Relaxed crystal structures

PaO (Pm-3m), relaxed in r2SCAN:
{"group": "Pm-3m", "cell": {"a": 4.708}, "sites": [["Pa", "3c", 0, 0.5, 0.5], ["O", "3d", 0.5, 0, 0]]}

BeO (I4/m), relaxed in r2SCAN:
{"group": "I4/m", "cell": {"a": 6.786, "c": 2.763}, "sites": [["Be", "8h", 0.2959, 0.1292, 0], ["O", "8h", 0.1035, 0.282, 0]]}

HfO (Pm-3m), relaxed in r2SCAN:
{"group": "Pm-3m", "cell": {"a": 4.35}, "sites": [["Hf", "3c", 0, 0.5, 0.5], ["O", "3d", 0.5, 0, 0]]}

WO (Pm-3m), relaxed in r2SCAN:
{"group": "Pm-3m", "cell": {"a": 4.117}, "sites": [["W", "3c", 0, 0.5, 0.5], ["O", "3d", 0.5, 0, 0]]}
